Relaxed surfaces of SnO2 (P321)

Miller indices refer to the conventional cell with roughly a = 8.9 Å, c = 4.7 Å. A slab's termination, or an adsorbate's site, needn't be the most stable one. Unless it was free, the lattice is the bulk crystal's, which may come from another functional.

A (11-21) slab (72 O and 36 Sn atoms), relaxed in r2SCAN with the first 43 atoms held:
108
Lattice="10.0841 0 0 -1.8804 9.9072 0 0 0 26.9753" pbc="T T F"
Sn 7.162 0.53 11.152
O 2.496 1.811 11.391
O 8.893 5.098 11.368
O 4.739 8.483 11.482
Sn 7.076 4.178 11.589
Sn 2.785 7.731 11.589
Sn 0.678 0.818 11.832
O 1.021 6.629 11.847
O 5.112 3.455 11.912
O 7.041 9.849 12.033
Sn 4.383 1.564 12.118
Sn 0.719 4.598 12.118
Sn 6.49 7.838 12.38
O 2.029 9.436 12.434
O 0.042 2.686 12.54
O 6.092 5.842 12.453
Sn 4.215 5.091 12.741
O 6.255 1.017 12.93
O 8.43 7.42 12.975
O 2.441 4.151 13.111
O 3.421 6.85 13.406
O 7.451 3.603 13.569
O 1.243 0.155 13.686
O 3.61 1.725 14.033
O -0.167 4.989 13.996
O 5.731 8.436 14.173
Sn 1.269 9.652 14.331
Sn 9.269 3.075 14.366
O 4.604 4.356 14.606
O 0.916 7.644 14.583
O 8.727 1.122 14.697
Sn 6.774 0.369 14.803
Sn -0.901 6.724 14.803
Sn 2.785 3.364 15.047
O 7.219 6 15.126
O 3.129 9.174 15.062
O 0.945 2.487 15.248
Sn 6.49 4.11 15.333
Sn 2.827 7.143 15.333
Sn 0.395 0.476 15.595
O 6.017 2.075 15.648
O 8.2 8.387 15.668
O 2.15 5.232 15.755
O 1.317 8.232 7.188
O 5.245 4.786 7.305
O 5.617 0.028 7.485
O 7.583 6.61 7.571
O 1.428 3.475 7.761
Sn 7.1 4.743 7.931
O 6.864 2.565 8.024
Sn 3.108 8.113 8.026
O -1.619 9.254 8.053
O 2.679 6.036 8.208
O 8.982 4.063 8.342
Sn 5.035 1.603 8.473
Sn 0.815 5.182 8.532
O 2.985 0.911 8.557
O 4.954 7.422 8.561
Sn 6.91 8.162 8.63
Sn 0.236 8.925 8.702
Sn 8.648 2.113 8.959
Sn 4.397 5.309 9.052
O 4.01 3.237 9.193
O -0.131 6.811 9.192
O 7.992 0.178 9.264
Sn 2.099 2.516 9.409
O 6.335 4.879 9.812
O 2.204 8.423 9.793
O 0.293 1.656 9.875
O 1.389 4.282 10.268
O 5.36 1.049 10.389
O 7.335 7.504 10.504
O -0.423 9.098 10.731
O 7.792 2.453 10.778
O 3.68 5.908 10.906
Sn -0.822 7.128 11.119
Sn 6.351 7.641 15.94
O 2.32 0.044 16.19
O 8.353 3.53 16.174
O 4.572 6.69 16.25
O 5.502 9.358 16.61
O -0.471 6.139 16.698
O 3.402 2.583 16.818
O 1.977 7.572 17.221
O 9.728 1.078 17.341
O 5.688 4.274 17.262
Sn 5.317 2.25 17.665
Sn 1.326 5.653 17.662
O 0.841 3.672 17.946
O 6.747 6.892 17.851
Sn 1.113 9.25 17.954
O 4.88 0.182 18.112
Sn 4.84 5.942 18.132
Sn 8.862 2.933 18.16
O 7.101 1.666 18.402
O 3.078 5.028 18.537
Sn 8.638 6.436 18.463
O -0.798 8.527 18.547
Sn 2.544 2.909 18.642
Sn 4.98 9.451 18.565
O 8.068 4.588 18.903
O 2.12 0.905 19.01
Sn 0.075 0.309 19.15
O 4.322 7.618 19.052
O 0.355 6.258 19.282
O 4.348 2.726 19.368
O 6.634 9.235 19.624
O -0.373 2.106 19.808

A (10-10) slab (36 O and 18 Sn atoms), relaxed in r2SCAN:
54
Lattice="4.6103 0 0 0 8.9685 0 0 0 29.2421" pbc="T T F"
O 1.701 1.665 7.112
O 0.986 7.693 7.141
O 1.284 4.622 7.278
Sn 2.186 0.022 8.091
Sn 0.256 6.12 8.073
Sn 2.228 3.173 8.292
O 3.311 7.393 8.848
O 3.606 4.567 8.922
O 3.446 1.453 9.023
O 1.117 5.905 9.894
O 1.203 8.795 9.879
O 1.089 2.908 9.961
Sn 4.603 1.255 10.715
Sn 4.588 4.434 10.741
Sn 2.358 7.257 10.736
O 3.525 2.897 11.508
O 3.448 8.787 11.609
O 3.547 5.912 11.684
O 1.232 1.459 12.409
O 1.056 4.563 12.474
O 1.252 7.426 12.493
Sn 2.293 3.087 13.122
Sn 2.323 8.954 13.334
Sn 0.012 6.076 13.51
O 3.422 1.564 14.053
O 3.371 4.518 14.166
O 3.431 7.532 14.326
O 1.179 3.048 14.916
O 1.24 0.033 15.076
O 1.188 6.049 15.19
Sn 4.599 1.592 15.732
Sn 2.287 4.47 15.908
Sn 2.318 7.571 16.121
O 3.358 2.942 16.749
O 3.554 0.079 16.768
O 3.378 5.943 16.833
O 1.063 1.427 17.558
O 1.163 4.302 17.634
O 1.086 7.381 17.734
Sn 2.252 2.773 18.507
Sn 0.007 5.739 18.528
Sn 0.022 8.919 18.501
O 3.493 1.421 19.349
O 3.521 7.392 19.281
O 3.407 4.311 19.363
O 1.164 5.937 20.219
O 1.005 0.083 20.32
O 1.299 2.909 20.394
Sn 2.382 7.658 20.95
Sn 4.354 1.636 21.169
Sn 2.424 4.507 21.151
O 3.326 0.138 21.964
O 3.625 3.209 22.101
O 2.909 6.149 22.131

A (10-11) slab (54 O and 27 Sn atoms), relaxed in r2SCAN with the first 34 atoms held:
81
Lattice="8.9685 0 0 4.4843 9.0322 0 0 0 26.299" pbc="T T F"
O 8.854 1.41 10.992
O 3.003 1.538 11.104
O 6.012 1.469 11.145
Sn 6.223 3.53 11.167
O 3.003 5.521 11.23
O 6.012 5.59 11.189
O 8.854 5.65 11.343
Sn 7.36 7.102 11.728
O 5.9 8.405 12.332
Sn 1.373 1.485 12.381
Sn 4.484 1.317 12.511
O 11.871 8.159 12.479
O 8.922 8.296 12.455
O 4.65 3.363 12.568
O 10.527 3.499 12.619
O 7.525 3.328 12.721
Sn 3.216 4.706 13.149
Sn 8.969 4.706 13.149
O 7.525 6.084 13.578
O 10.527 5.914 13.68
O 4.65 6.049 13.731
O 8.922 1.117 13.844
O 2.903 1.254 13.82
Sn 4.484 8.096 13.788
Sn 10.342 7.928 13.918
O 5.9 1.008 13.967
Sn 7.36 2.311 14.571
O 8.854 3.763 14.956
O 6.012 3.823 15.11
O 3.003 3.891 15.069
Sn 6.223 5.883 15.132
O 6.012 7.943 15.154
O 11.972 7.875 15.194
O 8.854 8.003 15.307
O 8.365 3.414 7.242
O 7.488 7.997 7.229
Sn 7.51 4.943 8.058
O 5.857 6.006 8.212
O 1.535 1.182 8.443
O 9.049 6.129 8.438
O 4.493 1.182 8.454
Sn 5.985 8.19 8.504
O 2.894 5.625 8.561
Sn 8.972 8.25 8.588
O 7.571 0.783 8.724
Sn 8.82 2.28 8.936
Sn 3.154 2.355 9.284
O 10.431 3.497 9.539
O 4.69 3.658 9.705
O 7.571 3.767 9.709
Sn 4.443 5.697 9.762
O 4.525 7.749 9.785
Sn 10.391 5.586 9.911
O 10.426 7.766 9.886
O 7.434 7.972 9.924
Sn 7.409 0.006 10.574
Sn 2.878 0.413 15.706
O 7.567 1.467 16.404
Sn 10.344 3.773 16.418
O 1.441 1.638 16.51
Sn 4.435 3.687 16.547
O 4.462 1.587 16.556
O 4.694 5.744 16.558
O 7.539 5.696 16.613
O 10.485 5.864 16.598
Sn 12.126 6.995 16.958
Sn 8.972 7.07 17.206
O 7.5 8.43 17.541
Sn 6.082 1.258 17.722
O 2.877 3.813 17.736
O 10.564 8.229 17.722
O 4.458 8.215 17.812
O 5.899 3.366 17.988
O 8.943 3.441 17.959
Sn 9.073 1.351 18.095
Sn 7.349 4.725 18.412
Sn 6.134 7.812 18.894
O 8.596 6.191 18.969
O 7.389 1.317 19.172
O 5.912 5.933 19.287
O 1.364 0.612 19.512

A (11-20) slab (54 O and 27 Sn atoms), relaxed in r2SCAN with the first 27 atoms held:
81
Lattice="4.6103 0 0 0 15.534 0 0 0 26.5948" pbc="T T F"
Sn 0 4.982 11.624
Sn 0 10.552 11.624
O 3.425 3.311 11.651
O 1.185 12.223 11.651
O 1.235 1.681 11.751
O 1.072 6.801 11.788
O 3.538 8.733 11.788
O 3.376 13.853 11.751
Sn 0 0 11.964
O 3.538 6.033 13.118
O 1.072 9.501 13.118
Sn 2.331 2.589 13.232
O 1.235 4.326 13.186
Sn 0 7.767 13.232
O 3.376 11.208 13.186
Sn 2.279 12.945 13.232
O 3.425 0.858 13.398
O 1.185 14.676 13.398
O 3.425 3.598 14.649
Sn 2.305 5.389 14.605
Sn 2.305 10.145 14.605
O 1.185 11.936 14.649
O 1.235 1.761 14.76
O 1.072 7 14.791
O 3.538 8.534 14.791
O 3.376 13.773 14.76
Sn 2.305 0 14.971
O 3.891 1.251 7.076
O 1.31 4.386 7.078
O 3.3 11.148 7.078
O 0.719 14.283 7.076
O 3.499 6.278 7.221
O 1.112 9.256 7.221
Sn 0.229 2.874 7.533
Sn 4.382 12.66 7.533
Sn 0 7.767 7.765
Sn 0 0 8.551
Sn 2.384 5.243 8.595
Sn 2.227 10.291 8.595
O 1.327 1.604 8.657
O 3.284 13.93 8.657
O 3.431 3.524 8.788
O 1.18 12.01 8.788
O 1.241 6.854 9.005
O 3.369 8.68 9.005
O 1.214 4.175 10.104
O 3.396 11.359 10.104
O 3.629 0.815 10.235
Sn 2.355 2.393 10.17
Sn 2.255 13.141 10.17
O 0.981 14.719 10.235
O 3.405 6.022 10.264
O 1.205 9.512 10.264
Sn 2.305 7.767 10.54
Sn 0.036 2.778 16.053
Sn 4.574 12.756 16.053
O 1.248 4.426 16.16
O 3.362 11.108 16.16
O 3.537 0.971 16.292
O 3.332 6.111 16.281
O 1.278 9.423 16.281
O 1.074 14.563 16.292
Sn 0 7.767 16.414
O 1.091 1.672 17.516
O 3.52 13.862 17.516
O 3.57 3.5 17.616
O 1.041 12.034 17.616
Sn 0 0 17.811
Sn 2.296 5.118 17.825
Sn 2.315 10.416 17.825
O 1.077 6.814 17.861
O 3.533 8.72 17.861
Sn 2.463 2.299 18.807
Sn 2.147 13.235 18.807
Sn 2.305 7.767 19.175
O 3.536 0.818 19.332
O 1.518 3.907 19.284
O 3.093 11.627 19.284
O 1.074 14.716 19.332
O 3.203 6.111 19.411
O 1.408 9.422 19.411

A (01-11) slab (54 O and 27 Sn atoms), relaxed in r2SCAN with the first 32 atoms held:
81
Lattice="8.9685 0 0 -4.4843 9.0322 0 0 0 26.1379" pbc="T T F"
O 4.319 2.486 11.069
O 1.444 2.637 11.111
Sn 1.608 4.748 11.104
O 7.41 2.466 11.213
O 1.582 6.79 11.271
O -1.416 6.544 11.417
O 4.53 6.703 11.38
Sn 0 7.969 11.843
Sn 3.111 8.164 11.758
O 5.965 0.278 12.322
O 2.957 0.209 12.363
O 0.115 0.315 12.489
Sn 0 2.353 12.526
Sn 5.752 2.353 12.526
O 0.115 4.391 12.563
O 5.965 4.429 12.73
O 2.957 4.497 12.689
Sn 4.484 5.769 13.209
Sn -1.373 5.575 13.295
O 3.068 7.195 13.635
O 0.046 7.035 13.673
O 7.41 2.24 13.84
O -2.903 6.949 13.781
O 1.444 2.07 13.941
Sn -2.876 8.99 13.948
O 4.319 2.22 13.983
Sn 2.746 3.53 14.508
O 4.319 4.839 15.033
O 1.444 4.99 15.076
Sn 1.608 7.102 15.069
O 6.066 0.111 15.235
O -1.559 4.819 15.177
O 1.1 0.936 6.759
O 1.553 4.651 7.054
O 7.266 0.025 7.255
O -0.829 3.793 7.445
O 4.28 4.337 7.386
Sn 1.197 2.721 7.537
Sn 3.092 5.808 7.904
Sn -0.129 5.622 7.969
O 1.395 6.964 8.149
Sn 0.047 0.007 8.252
O -1.587 6.812 8.335
O 4.625 7.011 8.36
O 5.918 2.065 8.72
O 2.859 2.187 8.722
Sn 1.459 9.027 8.718
O 0.067 1.907 9.006
Sn 4.449 3.415 9.161
Sn -1.425 3.198 9.35
O 0.107 4.647 9.728
O 6.058 4.594 9.718
O 3.034 4.864 9.709
O -2.993 8.741 9.783
Sn -2.859 6.666 9.917
O 3.06 8.824 9.887
O -0.133 8.888 9.956
Sn 2.715 1.171 10.526
O -1.42 8.906 15.327
O 0.178 0.04 15.49
Sn 7.613 1.441 15.692
Sn 4.509 1.301 15.879
O 0.111 2.82 16.096
O 2.875 2.503 16.311
O 6.018 2.571 16.311
Sn 5.84 4.646 16.555
Sn -0.056 4.768 16.559
O 0.201 6.773 16.63
O 2.967 6.87 16.569
O -3.049 6.853 16.957
Sn -1.385 7.964 17.13
Sn 1.28 2.014 17.458
Sn 4.372 8.131 17.487
O 4.362 0.339 17.634
O 8.197 1.002 17.681
O -1.557 4.718 17.812
O 4.45 4.295 17.916
O 1.41 4.159 18.049
O 1.659 0.176 18.126
Sn 2.967 5.483 18.076
O 3.657 7.043 19.06

A (21-30) slab (72 O and 36 Sn atoms), relaxed in r2SCAN with the first 48 atoms held:
108
Lattice="4.6103 0 0 0 23.7285 0 0 0 27.6607" pbc="T T F"
O 1.185 8.51 11.328
Sn 2.305 14.873 11.333
Sn 0 22.384 11.418
Sn 2.279 6.78 11.492
O 3.425 13.122 11.714
O 3.376 5.065 11.775
O 3.425 20.749 11.76
O 1.072 3.376 12.03
O 1.235 11.339 12.17
O 1.235 19.167 12.167
Sn 0 1.695 12.471
Sn 2.305 9.65 12.71
Sn 0 17.557 12.693
O 3.538 23.699 12.686
O 3.376 7.882 12.835
O 3.376 15.866 12.802
O 1.185 14.246 13.011
O 1.185 6.057 13.074
O 1.235 22.036 13.076
Sn 0 12.601 13.301
Sn 2.305 4.29 13.37
Sn 2.331 20.339 13.449
O 3.538 10.845 13.806
O 3.538 2.743 13.856
O 3.425 18.67 13.939
O 1.072 1.236 14.146
O 1.072 8.948 14.171
O 1.185 16.985 14.263
Sn 2.305 23.348 14.268
Sn 0 7.13 14.354
Sn 2.279 15.254 14.428
O 3.425 21.597 14.649
O 3.425 5.495 14.695
O 3.376 13.54 14.711
O 1.072 11.85 14.966
O 1.235 3.913 15.102
O 1.235 19.814 15.106
Sn 0 10.169 15.406
Sn 0 2.303 15.629
O 3.538 8.445 15.621
Sn 2.305 18.125 15.646
O 3.376 0.612 15.737
O 3.376 16.356 15.771
O 1.185 22.72 15.947
O 1.235 6.782 16.011
O 1.185 14.531 16.009
Sn 0 21.075 16.237
Sn 2.305 12.764 16.305
O 1.145 21.164 7.175
O 3.897 17.929 7.671
Sn 0.192 19.63 7.851
O 0.742 15.411 8.097
O 1.669 0.291 8.15
Sn 2.183 22.198 8.621
O 3.274 12.361 8.713
Sn 4.413 13.887 8.858
O 3.32 20.507 8.864
O 1.322 18.559 9.136
O 1.159 2.987 9.192
O 1.041 10.514 9.205
Sn 0.042 16.913 9.311
O 3.317 15.373 9.703
Sn 2.163 1.377 9.756
O 3.341 7.578 9.821
Sn 4.54 9.076 9.95
O 3.446 23.18 9.902
O 1.118 5.848 10.119
O 1.149 21.278 10.126
O 1.203 13.508 10.225
Sn 0.169 4.197 10.447
Sn 2.2 11.74 10.36
Sn 2.381 19.547 10.492
O 3.562 2.401 10.795
O 3.655 18.03 10.82
O 3.386 10.287 11.06
O 1.01 16.441 11.126
O 1.084 0.476 11.229
Sn 2.326 5.17 16.459
O 3.546 11.262 16.732
O 3.486 3.46 16.826
O 3.532 19.28 16.801
O 1.074 1.618 17.205
O 1.022 9.654 17.154
Sn 4.589 15.582 17.224
O 1.083 17.383 17.173
Sn 2.432 8.141 17.276
Sn 2.283 23.701 17.457
O 3.401 13.959 17.623
O 3.528 22.049 17.603
O 3.23 6.429 17.73
O 1.064 20.205 17.867
O 1.335 4.446 18.187
O 1.371 12.229 18.161
Sn 2.292 2.824 18.33
Sn 4.44 10.777 18.492
Sn 4.589 18.607 18.489
O 3.557 16.83 18.585
O 3.188 1.22 18.84
O 3.284 9.218 18.772
O 1.059 14.98 18.866
Sn 2.434 21.099 19.004
O 1.479 22.763 19.118
Sn 2.507 13.428 19.374
Sn 2.072 16.393 19.84
O 3.51 19.728 19.79
O 3.77 12.007 19.91
O 1.075 17.999 20.109
O 2.856 14.836 20.762

A (12-31) slab (90 O and 45 Sn atoms), relaxed in r2SCAN with the first 59 atoms held:
135
Lattice="10.0841 0 0 -0.2273 12.8609 0 0 0 27.7842" pbc="T T F"
O 7.643 6.886 11.326
O 1.087 2.407 11.353
Sn 3.008 5.364 11.385
O 4.366 11.024 11.356
O 8.771 3.971 11.541
O 5.481 8.385 11.499
O 1.959 12.646 11.672
Sn 2.946 1.686 11.847
Sn 9.365 5.903 11.793
O 3.762 3.552 12.12
O 0.167 7.788 12.145
O 7.031 12.255 12.092
O 4.853 1.051 12.271
O 1.192 5.164 12.31
Sn 5.869 6.536 12.273
O 7.934 9.552 12.35
Sn 9.407 2.172 12.461
Sn 5.701 2.966 12.551
Sn 8.791 11.386 12.7
O 3.992 6.265 13.03
Sn 5.191 12.072 12.973
O 9.925 0.313 13.148
O 6.461 4.771 13.111
O 2.865 8.94 13.132
O 7.453 2.082 13.215
O 0.525 10.6 13.244
Sn 1.486 12.374 13.713
O 2.486 1.431 13.833
O 9.063 5.675 13.83
O 5.535 10.154 13.802
Sn 0.901 8.632 13.861
O 6.663 7.239 14.018
O 3.373 11.653 13.975
O 0.079 3.054 14.148
Sn 0.838 4.954 14.323
Sn 7.257 9.171 14.269
O 5.151 2.662 14.569
O 1.654 6.82 14.597
O 8.144 11.056 14.621
O 2.745 4.319 14.747
Sn 3.761 9.804 14.749
O 9.168 8.432 14.786
O 5.826 12.82 14.826
Sn 7.299 5.44 14.937
Sn 3.594 6.234 15.028
Sn 6.911 1.793 15.176
Sn 3.311 2.48 15.45
O 1.885 9.533 15.506
O 7.817 3.581 15.625
O 4.353 8.039 15.587
O 0.757 12.208 15.608
O 8.729 1.007 15.72
O 5.345 5.35 15.692
Sn 9.69 2.781 16.189
O 3.655 0.561 16.279
O 0.378 4.699 16.309
O 6.955 8.943 16.306
Sn 8.877 11.9 16.338
O 1.492 2.06 16.451
O 1.09 5.814 7.196
O 2.247 3.043 7.429
O 4.065 6.419 7.619
Sn 2.884 4.867 7.795
O 7.052 2.192 8.252
O 4.845 4.052 8.259
Sn 9.65 5.372 8.264
O 7.697 5.032 8.662
Sn 5.679 5.974 8.729
O 9.809 3.452 8.804
O 6.64 7.661 8.78
O 2.9 12.011 8.796
O 0.739 0.632 8.961
Sn 5.223 2.207 9.03
Sn 1.485 2.451 9.191
O 4.168 9.345 9.248
O 5.847 0.177 9.408
Sn 4.623 11.238 9.361
O 9.103 8.982 9.539
O 6.726 10.695 9.591
Sn 8.007 3.174 9.703
O 2.27 4.51 9.705
O 3.408 1.837 9.83
O -0.011 6.342 9.922
Sn 1.254 11.933 9.93
Sn 7.504 12.514 10.132
Sn 0.669 8.275 10.282
Sn 7.269 8.771 10.348
O 1.674 9.981 10.492
O 8.523 1.447 10.649
O 6.161 3.09 10.613
O 4.933 5.723 10.616
O 2.518 7.372 10.663
O 9.312 11.674 10.665
Sn 3.598 9.076 11.161
O 8.158 6.297 16.545
O 4.554 10.564 16.497
Sn 5.182 12.458 16.771
Sn 8.811 8.268 16.884
O 2.976 5.97 17.049
O 6.267 1.447 17.135
Sn 1.846 0.236 17.171
O 3.957 3.283 17.202
O 9.741 10.07 17.188
O 7.099 11.7 17.299
O 0.679 7.578 17.475
Sn 5.196 8.793 17.546
Sn 1.66 9.403 17.476
Sn 4.769 5.168 17.712
Sn 1.178 5.622 17.9
O 8.933 2.588 18.03
O 2.209 11.324 18.009
O -0.218 12.776 17.997
O 5.721 6.896 18.165
O 6.596 4.347 18.251
O 3.297 8.747 18.314
Sn 7.663 6.018 18.512
O 8.294 7.84 18.774
O 2.619 1.048 18.925
Sn 6.901 2.29 18.999
O 1.522 3.817 18.987
O 4.86 12.167 18.951
Sn 3.441 2.913 19.128
O 9.562 5.31 19.059
O 6.015 9.67 19.158
Sn 6.907 11.39 19.309
O 3.952 4.787 19.486
O 7.706 0.475 19.665
Sn 9.748 3.299 19.71
Sn 3.022 12.134 19.674
O 5.089 2.065 19.813
Sn 9.64 12.756 20.032
O 8.642 11.072 20.256
O 7.918 3.331 20.416
O 0.337 1.668 20.641
O 1.421 11.896 20.725
